Relaxed structures: P6/mmm AlB2(0001) on P-4m2 Si3Ge(112) [diamond structure (110)]

11 cells of AlB2(0001) on 2 of Si3Ge(112), with [5-4-10] along [11-1]; the film is strained by +3.0% and −3.2% in the plane and +0.4% along its normal. The learned potential PET-MAD placed the film on the substrate, for up to three pairs of terminations. DFT then relaxed up to 6 Å on each side of the interface, with the rest of the substrate held and the rest of the film rigid, and the same atoms of each slab alone.

The interface (44 Al, 88 B, 24 Ge, 8 H and 72 Si atoms), relaxed in r2SCAN+rVV10:
236
Lattice="0 7.7543 0 -10.9406 0 0 0 0 50.4" pbc="T T F"
H -7.36 1.839 7.282
H -1.89 1.839 7.282
H -10.412 3.796 7.267
H -4.942 3.796 7.267
H -7.316 5.804 7.251
H -1.846 5.804 7.251
H -10.456 7.722 7.294
H -4.986 7.722 7.294
Si -8.218 1.865 8.508
Si -2.747 1.865 8.508
Si -9.533 3.798 8.475
Si -4.063 3.798 8.475
Ge -8.224 5.775 8.491
Ge -2.754 5.775 8.491
Si -9.588 7.719 8.51
Si -4.117 7.719 8.51
Si -6.826 1.853 10.395
Si -1.355 1.853 10.395
Ge -10.935 3.818 10.403
Ge -5.465 3.818 10.403
Si -6.844 5.774 10.43
Si -1.374 5.774 10.43
Si -5.474 7.686 10.422
Si -0.004 7.686 10.422
Ge -8.206 1.874 12.346
Ge -2.736 1.874 12.346
Si -9.567 7.663 12.327
Si -4.096 7.663 12.327
Si -9.575 3.836 12.37
Si -4.104 3.836 12.37
Si -8.204 5.747 12.351
Si -2.733 5.747 12.351
Si -6.838 1.885 14.302
Si -1.368 1.885 14.302
Si -5.47 3.805 14.283
Si 0 3.805 14.283
Si -6.838 5.724 14.264
Si -1.368 5.724 14.264
Ge -5.47 7.682 14.283
Ge 0 7.682 14.283
Si -8.205 1.875 16.222
Si -2.735 1.875 16.222
Si -9.573 3.794 16.202
Si -4.103 3.794 16.202
Ge -8.205 5.752 16.222
Ge -2.735 5.752 16.222
Si -9.573 7.71 16.241
Si -4.103 7.71 16.241
Si -6.838 1.865 18.141
Si -1.368 1.865 18.141
Ge -5.47 3.823 18.16
Ge 0 3.823 18.16
Si -6.838 5.781 18.18
Si -1.368 5.781 18.18
Si -5.47 7.7 18.16
Si 0 7.7 18.16
Ge -8.205 1.893 20.099
Ge -2.735 1.893 20.099
Si -9.573 3.851 20.118
Si -4.103 3.851 20.118
Si -8.205 5.77 20.099
Si -2.735 5.77 20.099
Si -9.573 7.69 20.08
Si -4.103 7.69 20.08
Si -5.47 3.841 22.037
Si 0 3.841 22.037
Si -6.838 5.76 22.018
Si -1.368 5.76 22.018
Ge -5.47 7.718 22.037
Ge 0 7.718 22.037
Si -6.838 1.922 22.057
Si -1.368 1.922 22.057
Si -8.205 1.911 23.976
Si -2.735 1.911 23.976
Si -9.573 3.831 23.957
Si -4.103 3.831 23.957
Ge -8.205 5.789 23.976
Ge -2.735 5.789 23.976
Si -9.573 7.746 23.995
Si -4.103 7.746 23.995
Si -5.512 0.009 25.883
Si -6.893 1.906 25.919
Si -1.345 1.888 25.889
Ge -10.896 3.83 25.94
Ge -5.515 3.853 25.894
Si -6.847 5.831 25.938
Si -1.317 5.787 25.906
Si -10.929 7.724 25.912
Si -2.774 5.801 27.727
Si -4.075 7.718 27.72
Ge -2.742 1.937 27.818
Si -4.094 3.883 27.792
Si -9.603 7.703 27.849
Ge -8.217 1.888 27.93
Si -9.536 3.913 27.919
Si -8.195 5.824 27.863
Si -5.361 3.677 29.735
Si -0.073 4.191 29.731
Ge -0.145 0.069 29.758
Si -6.658 1.693 29.758
Si -1.469 2.27 29.807
Si -6.871 5.596 29.797
Si -1.794 5.896 29.837
Ge -5.131 7.451 29.839
Al -2.59 3.862 31.703
Al -8.524 5.282 31.707
Al -9.485 0.322 31.751
Al -4.442 1.696 31.813
Al -7.742 2.482 31.841
Al -3.449 6.706 31.754
Al -6.867 7.518 31.778
Al -10.305 3.078 31.879
Al -0.295 5.905 31.863
Al -1.604 1.044 31.965
Al -5.478 4.585 32.001
B -6.146 1.265 33.437
B -0.857 4.332 33.43
B -3.813 5.046 33.44
B -4.825 0.101 33.516
B -3.182 0.561 33.529
B -10.789 1.515 33.504
B -2.831 2.22 33.523
B -1.182 2.681 33.493
B -5.817 2.922 33.501
B -4.163 3.388 33.505
B -7.156 4.091 33.467
B -2.167 5.503 33.497
B -6.83 5.76 33.483
B -5.159 6.218 33.479
B -9.802 6.458 33.509
B -8.143 6.908 33.542
B -1.835 7.145 33.495
B -0.174 7.613 33.508
B -7.809 0.825 33.568
B -9.133 1.978 33.614
B -8.814 3.636 33.559
B -10.136 4.786 33.551
Al -1.51 1.054 35.144
Al -4.498 1.74 35.124
Al -7.475 2.453 35.147
Al -10.46 3.16 35.149
Al -2.502 3.871 35.108
Al -5.498 4.561 35.13
Al -8.473 5.277 35.143
Al -0.523 5.978 35.125
Al -3.505 6.682 35.129
Al -6.485 7.389 35.122
Al -9.469 0.337 35.156
B -4.832 0.112 36.777
B -3.169 0.569 36.777
B -7.816 0.817 36.777
B -6.153 1.274 36.777
B -10.799 1.522 36.777
B -9.137 1.978 36.777
B -2.843 2.227 36.777
B -1.18 2.683 36.777
B -5.826 2.932 36.777
B -4.164 3.388 36.777
B -8.81 3.637 36.777
B -7.148 4.093 36.777
B -0.853 4.342 36.777
B -10.131 4.798 36.777
B -3.837 5.047 36.777
B -2.175 5.503 36.777
B -6.821 5.752 36.777
B -5.158 6.208 36.777
B -9.805 6.457 36.777
B -8.142 6.913 36.777
B -1.848 7.162 36.777
B -0.185 7.618 36.777
Al -9.472 0.342 38.415
Al -1.515 1.047 38.415
Al -4.499 1.752 38.415
Al -7.483 2.457 38.415
Al -10.466 3.162 38.415
Al -2.51 3.867 38.415
Al -5.493 4.572 38.415
Al -8.477 5.277 38.415
Al -0.52 5.981 38.415
Al -3.504 6.686 38.415
Al -6.488 7.391 38.415
B -4.843 0.114 40.017
B -3.18 0.571 40.017
B -7.827 0.819 40.017
B -6.164 1.276 40.017
B -10.811 1.524 40.017
B -9.148 1.981 40.017
B -2.854 2.229 40.017
B -1.191 2.686 40.017
B -5.838 2.934 40.017
B -4.175 3.39 40.017
B -8.822 3.639 40.017
B -7.159 4.095 40.017
B -0.865 4.344 40.017
B -10.143 4.8 40.017
B -3.849 5.049 40.017
B -2.186 5.505 40.017
B -6.833 5.754 40.017
B -5.17 6.21 40.017
B -9.816 6.459 40.017
B -8.153 6.915 40.017
B -1.86 7.164 40.017
B -0.197 7.62 40.017
Al -9.494 0.355 41.758
Al -1.537 1.06 41.758
Al -4.521 1.765 41.758
Al -7.505 2.47 41.758
Al -10.489 3.175 41.758
Al -2.532 3.879 41.758
Al -5.516 4.584 41.758
Al -8.5 5.289 41.758
Al -0.543 5.994 41.758
Al -3.527 6.699 41.758
Al -6.51 7.404 41.758
B -4.858 0.123 43.267
B -3.199 0.59 43.267
B -7.842 0.828 43.267
B -6.183 1.295 43.267
B -10.825 1.533 43.267
B -9.166 2 43.267
B -2.869 2.238 43.267
B -1.21 2.705 43.267
B -5.852 2.943 43.267
B -4.194 3.41 43.267
B -8.836 3.648 43.267
B -7.177 4.115 43.267
B -0.879 4.353 43.267
B -10.161 4.82 43.267
B -3.863 5.058 43.267
B -2.204 5.524 43.267
B -6.847 5.763 43.267
B -5.188 6.23 43.267
B -9.831 6.468 43.267
B -8.172 6.934 43.267
B -1.874 7.173 43.267
B -0.215 7.639 43.267

The strained slab of P6/mmm AlB2(0001) alone (44 Al and 88 B atoms), relaxed in r2SCAN+rVV10:
132
Lattice="0 7.7543 0 -10.9406 0 0 0 0 25.6" pbc="T T F"
Al -9.486 0.357 7.037
Al -1.53 1.062 7.037
Al -4.513 1.767 7.037
Al -7.497 2.472 7.037
Al -10.481 3.177 7.037
Al -2.524 3.882 7.037
Al -5.508 4.587 7.037
Al -8.492 5.292 7.037
Al -0.535 5.997 7.037
Al -3.519 6.701 7.037
Al -6.503 7.406 7.037
B -4.843 0.122 8.81
B -3.186 0.587 8.81
B -7.827 0.827 8.81
B -6.17 1.292 8.81
B -10.811 1.532 8.81
B -9.153 1.997 8.81
B -2.854 2.237 8.81
B -1.197 2.702 8.81
B -5.838 2.942 8.81
B -4.181 3.407 8.81
B -8.822 3.647 8.81
B -7.164 4.112 8.81
B -0.865 4.352 8.81
B -10.148 4.817 8.81
B -3.849 5.057 8.81
B -2.191 5.522 8.81
B -6.833 5.762 8.81
B -5.175 6.227 8.81
B -9.816 6.467 8.81
B -8.159 6.932 8.81
B -1.86 7.172 8.81
B -0.202 7.637 8.81
Al -9.485 0.355 10.4
Al -1.529 1.06 10.4
Al -4.512 1.765 10.4
Al -7.496 2.47 10.4
Al -10.48 3.175 10.4
Al -2.523 3.88 10.4
Al -5.507 4.584 10.4
Al -8.491 5.289 10.4
Al -0.534 5.994 10.4
Al -3.518 6.699 10.4
Al -6.502 7.404 10.4
B -4.846 0.126 12.059
B -3.183 0.582 12.059
B -7.83 0.831 12.059
B -6.167 1.287 12.059
B -10.814 1.536 12.059
B -9.151 1.992 12.059
B -2.857 2.241 12.059
B -1.194 2.697 12.059
B -5.841 2.946 12.059
B -4.178 3.402 12.059
B -8.824 3.651 12.059
B -7.162 4.107 12.059
B -0.868 4.356 12.059
B -10.146 4.812 12.059
B -3.851 5.061 12.059
B -2.189 5.517 12.059
B -6.835 5.766 12.059
B -5.173 6.222 12.059
B -9.819 6.471 12.059
B -8.156 6.927 12.059
B -1.862 7.176 12.059
B -0.2 7.632 12.059
Al -9.486 0.356 13.697
Al -1.529 1.061 13.697
Al -4.513 1.766 13.697
Al -7.497 2.471 13.697
Al -10.481 3.175 13.697
Al -2.524 3.88 13.697
Al -5.508 4.585 13.697
Al -8.491 5.29 13.697
Al -0.535 5.995 13.697
Al -3.518 6.7 13.697
Al -6.502 7.405 13.697
B -4.858 0.128 15.299
B -3.195 0.584 15.299
B -7.841 0.833 15.299
B -6.178 1.289 15.299
B -10.825 1.538 15.299
B -9.162 1.994 15.299
B -2.868 2.243 15.299
B -1.205 2.699 15.299
B -5.852 2.948 15.299
B -4.189 3.404 15.299
B -8.836 3.653 15.299
B -7.173 4.109 15.299
B -0.879 4.358 15.299
B -10.157 4.814 15.299
B -3.863 5.063 15.299
B -2.2 5.519 15.299
B -6.847 5.768 15.299
B -5.184 6.224 15.299
B -9.831 6.473 15.299
B -8.168 6.929 15.299
B -1.874 7.178 15.299
B -0.211 7.634 15.299
Al -9.508 0.368 17.04
Al -1.552 1.074 17.04
Al -4.535 1.778 17.04
Al -7.519 2.483 17.04
Al -10.503 3.188 17.04
Al -2.546 3.893 17.04
Al -5.53 4.598 17.04
Al -8.514 5.303 17.04
Al -0.557 6.008 17.04
Al -3.541 6.713 17.04
Al -6.525 7.418 17.04
B -4.872 0.137 18.549
B -3.213 0.604 18.549
B -7.856 0.842 18.549
B -6.197 1.309 18.549
B -10.839 1.547 18.549
B -9.181 2.014 18.549
B -2.883 2.252 18.549
B -1.224 2.719 18.549
B -5.867 2.957 18.549
B -4.208 3.424 18.549
B -8.85 3.662 18.549
B -7.192 4.128 18.549
B -0.894 4.367 18.549
B -10.175 4.833 18.549
B -3.877 5.072 18.549
B -2.219 5.538 18.549
B -6.861 5.777 18.549
B -5.202 6.243 18.549
B -9.845 6.482 18.549
B -8.186 6.948 18.549
B -1.888 7.187 18.549
B -0.229 7.653 18.549

The strained slab of P6/mmm AlB2(0001) alone (44 Al and 88 B atoms), relaxed in r2SCAN+rVV10:
132
Lattice="0 7.7543 0 -10.9406 0 0 0 0 25.6" pbc="T T F"
B -6.308 0.067 7.072
B -0.027 0.351 7.072
B -9.292 0.772 7.072
B -3.011 1.055 7.072
B -1.335 1.477 7.072
B -5.995 1.76 7.072
B -4.319 2.182 7.072
B -8.979 2.465 7.072
B -7.302 2.887 7.072
B -1.022 3.17 7.072
B -10.286 3.592 7.072
B -4.006 3.875 7.072
B -2.329 4.297 7.072
B -6.99 4.58 7.072
B -5.314 5.002 7.072
B -9.974 5.284 7.072
B -8.298 5.707 7.072
B -2.016 5.989 7.072
B -0.34 6.412 7.072
B -5 6.694 7.072
B -3.324 7.117 7.072
B -7.984 7.399 7.072
Al -4.66 0.561 8.551
Al -7.644 1.266 8.551
Al -10.627 1.971 8.551
Al -2.671 2.676 8.551
Al -5.654 3.381 8.551
Al -8.638 4.086 8.551
Al -0.681 4.791 8.551
Al -3.665 5.496 8.551
Al -6.649 6.201 8.551
Al -9.633 6.906 8.551
Al -1.676 7.611 8.551
B -6.318 0.087 10.315
B -0.021 0.331 10.315
B -9.302 0.792 10.315
B -3.005 1.036 10.315
B -1.345 1.497 10.315
B -5.988 1.741 10.315
B -4.329 2.202 10.315
B -8.972 2.445 10.315
B -7.313 2.907 10.315
B -1.015 3.151 10.315
B -10.296 3.612 10.315
B -3.999 3.855 10.315
B -2.34 4.317 10.315
B -6.983 4.56 10.315
B -5.324 5.022 10.315
B -9.967 5.265 10.315
B -8.307 5.727 10.315
B -2.01 5.97 10.315
B -0.35 6.432 10.315
B -4.994 6.675 10.315
B -3.334 7.137 10.315
B -7.978 7.38 10.315
Al -4.661 0.561 11.906
Al -7.645 1.266 11.906
Al -10.629 1.971 11.906
Al -2.672 2.676 11.906
Al -5.656 3.381 11.906
Al -8.639 4.086 11.906
Al -0.683 4.79 11.906
Al -3.666 5.495 11.906
Al -6.65 6.2 11.906
Al -9.634 6.905 11.906
Al -1.677 7.61 11.906
B -6.315 0.083 13.545
B -0.021 0.331 13.545
B -9.299 0.787 13.545
B -3.005 1.036 13.545
B -1.342 1.492 13.545
B -5.989 1.741 13.545
B -4.326 2.197 13.545
B -8.972 2.446 13.545
B -7.31 2.902 13.545
B -1.016 3.151 13.545
B -10.293 3.607 13.545
B -3.999 3.856 13.545
B -2.337 4.312 13.545
B -6.983 4.561 13.545
B -5.321 5.017 13.545
B -9.967 5.266 13.545
B -8.304 5.722 13.545
B -2.01 5.971 13.545
B -0.347 6.427 13.545
B -4.994 6.676 13.545
B -3.331 7.132 13.545
B -7.978 7.381 13.545
Al -4.661 0.563 15.171
Al -7.645 1.268 15.171
Al -10.629 1.973 15.171
Al -2.672 2.678 15.171
Al -5.656 3.383 15.171
Al -8.64 4.088 15.171
Al -0.683 4.793 15.171
Al -3.667 5.498 15.171
Al -6.65 6.203 15.171
Al -9.634 6.908 15.171
Al -1.677 7.613 15.171
B -6.326 0.087 16.768
B -0.031 0.334 16.769
B -9.31 0.792 16.768
B -3.015 1.039 16.769
B -1.353 1.497 16.768
B -5.998 1.744 16.769
B -4.337 2.202 16.768
B -8.982 2.449 16.769
B -7.321 2.907 16.768
B -1.025 3.154 16.769
B -10.304 3.612 16.768
B -4.009 3.859 16.769
B -2.348 4.317 16.768
B -6.993 4.564 16.769
B -5.331 5.022 16.768
B -9.977 5.269 16.769
B -8.315 5.727 16.768
B -2.02 5.974 16.769
B -0.358 6.432 16.768
B -5.004 6.678 16.769
B -3.342 7.137 16.768
B -7.988 7.383 16.769
Al -4.673 0.568 18.548
Al -7.656 1.273 18.548
Al -10.64 1.978 18.548
Al -2.683 2.683 18.548
Al -5.667 3.388 18.548
Al -8.651 4.093 18.548
Al -0.694 4.798 18.548
Al -3.678 5.503 18.548
Al -6.662 6.207 18.548
Al -9.646 6.912 18.548
Al -1.689 7.617 18.548
